Relaxed structures from a DFT study of Ge on Ga's site at the threading edge (a-type) dislocation in GaN (P63mc)

They can include metastable forms and reference structures, such as a clean host or a free molecule. Learned potentials proposed many of the starting structures, and made any amorphous part.

The defect in the perfect supercell (Ga335GeN336, charge -1), relaxed in r2SCAN:
672
Lattice="17.5099 -19.2996 0 20.6935 19.2996 0 0 0 10.3674" pbc="T T T"
Ga 15.898 -14.698 0.003
Ga 19.123 -14.698 0.003
Ga 1.587 -0.94 0.003
Ga 36.617 -0.94 0.003
Ga 3.199 1.853 0.003
Ga 35.004 1.853 0.003
N 17.51 -17.462 1.882
N 15.917 -14.705 1.947
N 19.104 -14.705 1.948
N 22.286 -14.704 1.947
N 11.142 -11.947 1.947
N 14.327 -11.948 1.946
N 17.51 -11.947 1.948
N 20.693 -11.948 1.946
N 23.878 -11.947 1.947
N 9.551 -9.19 1.947
N 12.735 -9.19 1.947
N 15.918 -9.19 1.947
N 19.102 -9.19 1.947
N 22.285 -9.19 1.947
N 25.469 -9.19 1.948
N 7.959 -6.433 1.947
N 11.143 -6.433 1.947
N 14.326 -6.432 1.948
N 17.51 -6.432 1.948
N 20.694 -6.432 1.948
N 23.877 -6.433 1.948
N 27.061 -6.433 1.948
N 30.244 -6.433 1.948
N 6.368 -3.676 1.947
N 9.551 -3.676 1.947
N 12.735 -3.676 1.948
N 15.918 -3.675 1.948
N 19.102 -3.675 1.948
N 22.285 -3.676 1.948
N 25.469 -3.676 1.948
N 28.652 -3.676 1.948
N 31.836 -3.676 1.947
N 1.59 -0.92 1.947
N 4.776 -0.919 1.948
N 7.96 -0.919 1.947
N 11.143 -0.919 1.948
N 14.327 -0.918 1.948
N 17.51 -0.918 1.948
N 20.694 -0.919 1.949
N 23.877 -0.919 1.948
N 27.06 -0.919 1.948
N 30.244 -0.919 1.948
N 33.428 -0.919 1.948
N 36.613 -0.92 1.947
N 3.184 1.84 1.947
N 6.367 1.838 1.946
N 9.551 1.838 1.947
N 12.735 1.838 1.948
N 15.918 1.838 1.948
N 19.102 1.838 1.949
N 22.285 1.838 1.948
N 25.469 1.838 1.948
N 28.652 1.838 1.947
N 31.837 1.838 1.946
N 35.02 1.84 1.947
N 7.96 4.596 1.947
N 11.144 4.596 1.948
N 14.327 4.595 1.948
N 17.51 4.595 1.949
N 20.693 4.595 1.948
N 23.877 4.595 1.948
N 27.06 4.595 1.948
N 30.244 4.595 1.947
N 33.428 4.595 1.947
N 9.552 7.353 1.948
N 12.735 7.352 1.948
N 15.918 7.352 1.948
N 19.102 7.352 1.948
N 22.285 7.352 1.948
N 25.468 7.352 1.948
N 28.652 7.352 1.947
N 11.143 10.11 1.948
N 14.327 10.109 1.948
N 17.51 10.109 1.948
N 20.693 10.108 1.948
N 23.877 10.109 1.947
N 27.06 10.109 1.947
N 15.918 12.866 1.947
N 19.102 12.866 1.947
N 22.285 12.866 1.947
N 25.469 12.867 1.947
N 17.51 15.624 1.946
N 20.694 15.623 1.947
N 23.877 15.624 1.946
Ga 14.319 -15.619 2.592
Ga 17.51 -15.601 2.584
Ga 20.701 -15.619 2.593
Ga 12.732 -12.863 2.586
Ga 15.916 -12.858 2.589
Ga 19.104 -12.858 2.589
Ga 22.288 -12.863 2.587
Ga 11.142 -10.108 2.586
Ga 14.326 -10.106 2.586
Ga 17.51 -10.104 2.587
Ga 20.694 -10.106 2.586
Ga 23.878 -10.107 2.586
Ga 27.061 -10.109 2.587
Ga 9.551 -7.352 2.586
Ga 12.735 -7.351 2.586
Ga 22.285 -7.351 2.586
Ga 25.469 -7.351 2.587
Ga 28.652 -7.352 2.587
Ga 15.918 -7.35 2.586
Ga 19.102 -7.349 2.587
Ga 4.778 -4.597 2.586
Ga 7.961 -4.596 2.586
Ga 11.144 -4.595 2.586
Ga 14.327 -4.594 2.587
Ga 17.51 -4.594 2.587
Ga 20.694 -4.594 2.587
Ga 23.877 -4.595 2.587
Ga 27.06 -4.595 2.587
Ga 30.242 -4.596 2.587
Ga 3.19 -1.844 2.589
Ga 6.372 -1.84 2.587
Ga 9.553 -1.839 2.586
Ga 12.736 -1.838 2.587
Ga 15.918 -1.837 2.587
Ga 19.102 -1.837 2.587
Ga 22.285 -1.838 2.587
Ga 25.468 -1.838 2.587
Ga 28.65 -1.839 2.587
Ga 31.832 -1.84 2.587
Ga 35.013 -1.844 2.589
Ga 1.611 0.908 2.584
Ga 4.784 0.916 2.589
Ga 7.962 0.918 2.586
Ga 11.144 0.919 2.586
Ga 14.327 0.919 2.587
Ga 17.51 0.919 2.587
Ga 20.693 0.919 2.587
Ga 23.876 0.919 2.587
Ga 27.059 0.919 2.587
Ga 30.241 0.918 2.586
Ga 33.42 0.916 2.589
Ga 36.592 0.908 2.584
Ga 6.372 3.677 2.587
Ga 9.553 3.676 2.586
Ga 12.736 3.676 2.587
Ga 15.918 3.676 2.587
Ga 19.102 3.676 2.587
Ga 22.285 3.676 2.587
Ga 25.468 3.676 2.587
Ga 28.65 3.676 2.586
Ga 31.832 3.677 2.587
Ga 7.961 6.435 2.586
Ga 11.144 6.434 2.587
Ga 14.327 6.433 2.587
Ga 17.51 6.433 2.587
Ga 20.693 6.433 2.587
Ga 23.876 6.433 2.587
Ga 27.06 6.433 2.586
Ga 30.242 6.434 2.586
Ga 12.735 9.19 2.587
Ga 15.918 9.189 2.587
Ga 19.101 9.189 2.587
Ga 22.285 9.189 2.587
Ga 25.469 9.19 2.586
Ga 28.652 9.191 2.586
Ga 14.325 11.947 2.586
Ga 17.509 11.945 2.586
Ga 20.693 11.945 2.586
Ga 23.878 11.945 2.586
Ga 27.061 11.947 2.586
Ga 15.916 14.702 2.586
Ga 19.1 14.7 2.587
Ga 22.287 14.7 2.587
Ga 20.694 17.453 2.592
N 14.326 -15.623 4.542
N 17.51 -15.628 4.528
N 20.695 -15.623 4.543
N 12.734 -12.866 4.539
N 15.919 -12.867 4.54
N 19.102 -12.867 4.541
N 22.286 -12.865 4.539
N 11.142 -10.109 4.539
N 14.327 -10.109 4.539
N 17.51 -10.108 4.539
N 20.694 -10.109 4.539
N 23.878 -10.108 4.539
N 27.061 -10.109 4.54
N 9.551 -7.352 4.539
N 12.735 -7.352 4.539
N 15.918 -7.351 4.539
N 19.102 -7.351 4.54
N 22.285 -7.351 4.54
N 25.469 -7.351 4.54
N 28.652 -7.352 4.54
N 4.776 -4.595 4.539
N 7.96 -4.595 4.539
N 11.143 -4.595 4.539
N 14.327 -4.594 4.54
N 17.51 -4.594 4.54
N 20.694 -4.594 4.54
N 23.877 -4.595 4.54
N 27.06 -4.595 4.54
N 30.244 -4.595 4.54
N 3.183 -1.837 4.54
N 6.368 -1.838 4.539
N 9.552 -1.838 4.539
N 12.735 -1.838 4.54
N 15.918 -1.837 4.54
N 19.102 -1.837 4.54
N 22.285 -1.837 4.54
N 25.468 -1.838 4.54
N 28.652 -1.838 4.54
N 31.835 -1.838 4.539
N 35.021 -1.837 4.54
N 1.588 0.922 4.528
N 4.775 0.92 4.541
N 7.959 0.919 4.539
N 11.143 0.919 4.54
N 14.327 0.919 4.54
N 17.51 0.919 4.54
N 20.693 0.919 4.54
N 23.877 0.919 4.54
N 27.06 0.919 4.54
N 30.244 0.919 4.539
N 33.429 0.92 4.54
N 36.616 0.921 4.528
N 6.369 3.677 4.539
N 9.552 3.676 4.539
N 12.735 3.676 4.54
N 15.918 3.676 4.54
N 19.102 3.676 4.54
N 22.285 3.676 4.54
N 25.468 3.676 4.54
N 28.651 3.676 4.539
N 31.835 3.676 4.539
N 7.96 6.434 4.539
N 11.143 6.434 4.54
N 14.327 6.433 4.54
N 17.51 6.433 4.54
N 20.693 6.433 4.54
N 23.877 6.433 4.54
N 27.06 6.433 4.539
N 30.244 6.434 4.539
N 12.735 9.191 4.54
N 15.918 9.19 4.54
N 19.102 9.19 4.54
N 22.285 9.19 4.54
N 25.469 9.19 4.539
N 28.652 9.191 4.539
N 14.326 11.947 4.54
N 17.509 11.947 4.539
N 20.693 11.946 4.539
N 23.877 11.947 4.539
N 27.061 11.947 4.539
N 15.918 14.705 4.539
N 19.101 14.704 4.539
N 22.286 14.704 4.539
N 20.694 17.461 4.542
Ga 17.51 -17.461 5.168
Ga 15.915 -14.702 5.176
Ga 19.105 -14.701 5.176
Ga 22.292 -14.701 5.178
Ga 11.14 -11.945 5.178
Ga 14.324 -11.944 5.178
Ga 17.51 -11.943 5.178
Ga 20.696 -11.944 5.178
Ga 23.88 -11.945 5.178
Ga 9.55 -9.189 5.178
Ga 12.734 -9.189 5.178
Ga 15.918 -9.187 5.178
Ga 19.102 -9.187 5.178
Ga 22.286 -9.188 5.178
Ga 25.47 -9.189 5.178
Ga 7.959 -6.434 5.178
Ga 11.143 -6.433 5.178
Ga 14.326 -6.432 5.178
Ga 17.51 -6.431 5.178
Ga 20.694 -6.431 5.178
Ga 23.877 -6.432 5.178
Ga 27.061 -6.433 5.179
Ga 30.244 -6.434 5.178
Ga 6.369 -3.678 5.178
Ga 9.552 -3.676 5.178
Ga 12.735 -3.676 5.178
Ga 15.918 -3.675 5.179
Ga 19.102 -3.675 5.179
Ga 22.285 -3.675 5.179
Ga 25.468 -3.676 5.179
Ga 28.651 -3.676 5.178
Ga 31.834 -3.678 5.178
Ga 1.593 -0.923 5.175
Ga 4.779 -0.921 5.178
Ga 7.962 -0.919 5.178
Ga 11.144 -0.919 5.178
Ga 14.327 -0.918 5.179
Ga 17.51 -0.918 5.179
Ga 20.693 -0.918 5.179
Ga 23.876 -0.919 5.179
Ga 27.059 -0.919 5.178
Ga 30.242 -0.919 5.178
Ga 33.424 -0.921 5.178
Ga 36.611 -0.923 5.176
Ga 3.188 1.84 5.176
Ga 6.371 1.839 5.178
Ga 9.553 1.839 5.178
Ga 12.736 1.838 5.179
Ga 15.918 1.838 5.179
Ga 19.102 1.838 5.179
Ga 22.285 1.838 5.179
Ga 25.468 1.838 5.179
Ga 28.65 1.838 5.178
Ga 31.832 1.839 5.178
Ga 35.016 1.839 5.176
Ga 7.963 4.597 5.178
Ga 11.145 4.596 5.178
Ga 14.327 4.595 5.179
Ga 17.51 4.595 5.179
Ga 20.693 4.595 5.179
Ga 23.876 4.595 5.179
Ga 27.059 4.595 5.178
Ga 30.241 4.596 5.178
Ga 33.422 4.599 5.178
Ga 9.553 7.353 5.178
Ga 12.735 7.353 5.179
Ga 15.918 7.352 5.179
Ga 19.101 7.351 5.179
Ga 22.285 7.351 5.179
Ga 25.468 7.352 5.178
Ga 28.651 7.353 5.178
Ga 11.143 10.11 5.179
Ga 14.326 10.109 5.178
Ga 17.509 10.108 5.178
Ga 20.693 10.107 5.178
Ga 23.877 10.108 5.178
Ga 27.06 10.109 5.178
Ga 15.917 12.865 5.178
Ga 19.101 12.863 5.178
Ga 22.286 12.863 5.178
Ga 25.469 12.865 5.178
Ga 17.509 15.62 5.178
Ga 20.694 15.617 5.178
Ga 23.878 15.62 5.178
N 17.51 -17.461 7.124
N 15.922 -14.708 7.135
N 19.098 -14.707 7.135
N 22.286 -14.704 7.132
N 11.142 -11.947 7.131
N 14.327 -11.949 7.132
N 17.51 -11.946 7.131
N 20.693 -11.948 7.132
N 23.878 -11.947 7.131
N 9.551 -9.19 7.131
N 12.735 -9.19 7.131
N 15.918 -9.189 7.131
N 19.102 -9.189 7.131
N 22.285 -9.19 7.131
N 25.469 -9.19 7.131
N 7.959 -6.433 7.131
N 11.143 -6.433 7.131
N 14.326 -6.432 7.131
N 17.51 -6.432 7.132
N 20.694 -6.432 7.132
N 23.877 -6.433 7.132
N 27.061 -6.433 7.132
N 30.244 -6.433 7.131
N 6.368 -3.676 7.131
N 9.551 -3.676 7.131
N 12.735 -3.676 7.131
N 15.918 -3.675 7.132
N 19.102 -3.675 7.132
N 22.285 -3.676 7.132
N 25.469 -3.676 7.132
N 28.652 -3.676 7.132
N 31.836 -3.676 7.131
N 1.591 -0.914 7.135
N 4.776 -0.919 7.131
N 7.96 -0.919 7.131
N 11.143 -0.919 7.131
N 14.327 -0.918 7.132
N 17.51 -0.918 7.132
N 20.694 -0.919 7.132
N 23.877 -0.919 7.132
N 27.06 -0.919 7.132
N 30.244 -0.919 7.131
N 33.427 -0.919 7.131
N 36.612 -0.914 7.135
N 3.18 1.837 7.135
N 6.366 1.838 7.132
N 9.551 1.838 7.131
N 12.735 1.838 7.132
N 15.918 1.838 7.132
N 19.102 1.838 7.133
N 22.285 1.838 7.132
N 25.469 1.838 7.132
N 28.653 1.838 7.131
N 31.838 1.838 7.132
N 35.024 1.836 7.135
N 7.96 4.596 7.131
N 11.143 4.595 7.132
N 14.327 4.595 7.132
N 17.51 4.595 7.132
N 20.693 4.595 7.132
N 23.877 4.595 7.132
N 27.06 4.595 7.131
N 30.244 4.595 7.131
N 33.428 4.595 7.131
N 9.552 7.353 7.131
N 12.735 7.352 7.132
N 15.918 7.352 7.132
N 19.102 7.352 7.132
N 22.285 7.352 7.132
N 25.468 7.352 7.131
N 28.652 7.352 7.131
N 11.143 10.11 7.132
N 14.327 10.109 7.132
N 17.51 10.109 7.132
N 20.693 10.108 7.131
N 23.877 10.109 7.131
N 27.06 10.109 7.131
N 15.918 12.867 7.131
N 19.102 12.866 7.131
N 22.285 12.866 7.131
N 25.469 12.867 7.131
N 17.511 15.625 7.132
N 20.694 15.623 7.131
N 23.876 15.625 7.132
Ga 17.51 -15.626 7.748
Ga 1.59 0.92 7.748
Ga 36.614 0.92 7.747
Ga 14.321 -15.62 7.766
Ga 20.699 -15.62 7.766
Ga 12.732 -12.864 7.769
Ga 15.919 -12.861 7.767
Ga 19.101 -12.861 7.767
Ga 22.288 -12.863 7.769
Ga 11.142 -10.108 7.769
Ga 14.326 -10.107 7.769
Ga 17.51 -10.105 7.769
Ga 20.694 -10.106 7.769
Ga 23.878 -10.107 7.77
Ga 27.061 -10.109 7.77
Ga 9.551 -7.352 7.77
Ga 12.735 -7.351 7.77
Ga 22.285 -7.351 7.77
Ga 25.469 -7.351 7.77
Ga 28.652 -7.352 7.77
Ga 15.918 -7.35 7.77
Ga 19.102 -7.35 7.77
Ga 4.777 -4.597 7.769
Ga 7.961 -4.596 7.769
Ga 11.144 -4.595 7.77
Ga 14.327 -4.594 7.77
Ga 17.51 -4.594 7.77
Ga 20.694 -4.594 7.771
Ga 23.877 -4.595 7.771
Ga 27.06 -4.595 7.77
Ga 30.242 -4.596 7.77
Ga 3.188 -1.84 7.766
Ga 6.371 -1.84 7.769
Ga 9.553 -1.839 7.77
Ga 12.736 -1.838 7.77
Ga 15.918 -1.837 7.771
Ga 19.102 -1.837 7.771
Ga 22.285 -1.838 7.771
Ga 25.468 -1.838 7.771
Ga 28.65 -1.839 7.77
Ga 31.832 -1.84 7.769
Ga 35.015 -1.84 7.767
Ga 4.78 0.916 7.767
Ga 7.962 0.918 7.769
Ga 11.144 0.919 7.77
Ga 14.327 0.919 7.771
Ga 17.51 0.919 7.771
Ga 20.693 0.919 7.771
Ga 23.876 0.919 7.771
Ga 27.059 0.919 7.77
Ga 30.242 0.918 7.769
Ga 33.424 0.916 7.767
Ga 6.371 3.677 7.769
Ga 9.553 3.676 7.77
Ga 12.736 3.676 7.771
Ga 15.918 3.676 7.771
Ga 19.102 3.676 7.771
Ga 22.285 3.676 7.771
Ga 25.468 3.676 7.771
Ga 28.65 3.676 7.77
Ga 31.832 3.677 7.769
Ga 7.961 6.434 7.77
Ga 11.144 6.434 7.77
Ga 14.327 6.433 7.771
Ga 17.51 6.433 7.771
Ga 20.693 6.433 7.771
Ga 23.877 6.433 7.771
Ga 27.06 6.433 7.77
Ga 30.242 6.434 7.77
Ga 12.735 9.19 7.771
Ga 15.918 9.19 7.77
Ga 19.101 9.189 7.77
Ga 22.285 9.189 7.77
Ga 25.469 9.19 7.77
Ga 28.652 9.191 7.77
Ga 14.326 11.947 7.77
Ga 17.509 11.945 7.77
Ga 20.693 11.945 7.77
Ga 23.878 11.946 7.769
Ga 27.061 11.947 7.769
Ga 15.916 14.703 7.769
Ga 19.1 14.701 7.769
Ga 22.287 14.701 7.769
Ga 20.694 17.456 7.766
N 17.51 -15.684 9.741
N 14.326 -15.623 9.721
N 20.694 -15.623 9.721
N 12.735 -12.866 9.722
N 15.925 -12.878 9.722
N 19.095 -12.878 9.722
N 22.285 -12.866 9.723
N 11.143 -10.109 9.723
N 14.329 -10.112 9.723
N 17.51 -10.111 9.723
N 20.691 -10.112 9.723
N 23.877 -10.109 9.723
N 27.061 -10.109 9.723
N 9.551 -7.352 9.723
N 12.736 -7.353 9.723
N 15.919 -7.352 9.723
N 19.102 -7.352 9.723
N 22.285 -7.353 9.723
N 25.469 -7.352 9.723
N 28.652 -7.352 9.723
N 4.774 -4.591 9.722
N 7.959 -4.594 9.723
N 11.143 -4.595 9.723
N 14.327 -4.595 9.723
N 17.51 -4.594 9.724
N 20.693 -4.595 9.724
N 23.877 -4.595 9.724
N 27.06 -4.595 9.723
N 30.244 -4.595 9.723
N 3.177 -1.826 9.722
N 6.365 -1.836 9.723
N 9.551 -1.838 9.723
N 12.735 -1.838 9.723
N 15.918 -1.837 9.724
N 19.102 -1.837 9.724
N 22.285 -1.838 9.724
N 25.469 -1.838 9.724
N 28.653 -1.838 9.723
N 31.838 -1.837 9.723
N 35.027 -1.826 9.722
N 1.539 0.95 9.741
N 4.762 0.919 9.722
N 7.956 0.919 9.723
N 11.142 0.919 9.723
N 14.326 0.919 9.724
N 17.51 0.919 9.724
N 20.693 0.919 9.724
N 23.877 0.919 9.724
N 27.061 0.919 9.723
N 30.248 0.919 9.723
N 33.442 0.919 9.722
N 36.665 0.95 9.741
N 6.367 3.676 9.723
N 9.551 3.676 9.723
N 12.735 3.676 9.724
N 15.918 3.676 9.724
N 19.102 3.676 9.724
N 22.285 3.676 9.724
N 25.468 3.676 9.724
N 28.652 3.676 9.723
N 31.836 3.675 9.723
N 7.959 6.434 9.723
N 11.143 6.434 9.723
N 14.326 6.433 9.724
N 17.51 6.433 9.724
N 20.693 6.433 9.724
N 23.877 6.433 9.724
N 27.06 6.433 9.723
N 30.244 6.433 9.723
N 12.735 9.191 9.724
N 15.918 9.19 9.723
N 19.101 9.19 9.723
N 22.285 9.19 9.723
N 25.469 9.19 9.723
N 28.652 9.191 9.723
N 14.327 11.948 9.723
N 17.509 11.947 9.723
N 20.693 11.947 9.723
N 23.878 11.947 9.723
N 27.06 11.949 9.723
N 15.92 14.708 9.723
N 19.101 14.705 9.723
N 22.286 14.705 9.722
N 20.694 17.461 9.721
Ge 17.51 -17.462 10.359
Ga 22.295 -14.699 10.362
Ga 11.14 -11.945 10.361
Ga 14.325 -11.947 10.361
Ga 17.51 -11.944 10.364
Ga 20.695 -11.946 10.361
Ga 23.88 -11.945 10.362
Ga 9.55 -9.189 10.361
Ga 12.734 -9.19 10.361
Ga 15.918 -9.188 10.362
Ga 19.102 -9.188 10.362
Ga 22.285 -9.19 10.362
Ga 25.47 -9.189 10.362
Ga 7.959 -6.433 10.361
Ga 11.143 -6.433 10.361
Ga 14.326 -6.432 10.362
Ga 17.51 -6.431 10.362
Ga 20.694 -6.432 10.362
Ga 23.877 -6.433 10.362
Ga 27.061 -6.433 10.362
Ga 30.244 -6.433 10.362
Ga 6.369 -3.677 10.362
Ga 9.552 -3.676 10.362
Ga 12.735 -3.676 10.362
Ga 15.918 -3.675 10.362
Ga 19.102 -3.675 10.362
Ga 22.285 -3.675 10.363
Ga 25.468 -3.676 10.362
Ga 28.651 -3.676 10.362
Ga 31.835 -3.677 10.362
Ga 4.779 -0.92 10.364
Ga 7.961 -0.92 10.362
Ga 11.144 -0.919 10.362
Ga 14.327 -0.918 10.362
Ga 17.51 -0.918 10.363
Ga 20.693 -0.918 10.363
Ga 23.877 -0.919 10.363
Ga 27.06 -0.919 10.362
Ga 30.243 -0.92 10.362
Ga 33.425 -0.921 10.364
Ga 6.369 1.839 10.361
Ga 9.551 1.838 10.362
Ga 12.735 1.838 10.362
Ga 15.918 1.838 10.363
Ga 19.102 1.838 10.363
Ga 22.285 1.838 10.363
Ga 25.468 1.838 10.362
Ga 28.652 1.838 10.362
Ga 31.835 1.839 10.361
Ga 7.963 4.596 10.362
Ga 11.144 4.596 10.362
Ga 14.327 4.595 10.363
Ga 17.51 4.595 10.363
Ga 20.693 4.595 10.363
Ga 23.876 4.595 10.362
Ga 27.059 4.595 10.362
Ga 30.241 4.596 10.362
Ga 33.419 4.601 10.362
Ga 9.552 7.353 10.362
Ga 12.735 7.353 10.362
Ga 15.918 7.352 10.362
Ga 19.102 7.351 10.362
Ga 22.285 7.351 10.362
Ga 25.468 7.352 10.362
Ga 28.651 7.353 10.361
Ga 11.143 10.11 10.362
Ga 14.326 10.109 10.362
Ga 17.509 10.108 10.362
Ga 20.693 10.108 10.362
Ga 23.877 10.108 10.362
Ga 27.06 10.11 10.361
Ga 15.918 12.866 10.362
Ga 19.101 12.863 10.362
Ga 22.286 12.863 10.362
Ga 25.469 12.866 10.361
Ga 17.51 15.622 10.361
Ga 20.694 15.613 10.362
Ga 23.877 15.623 10.361
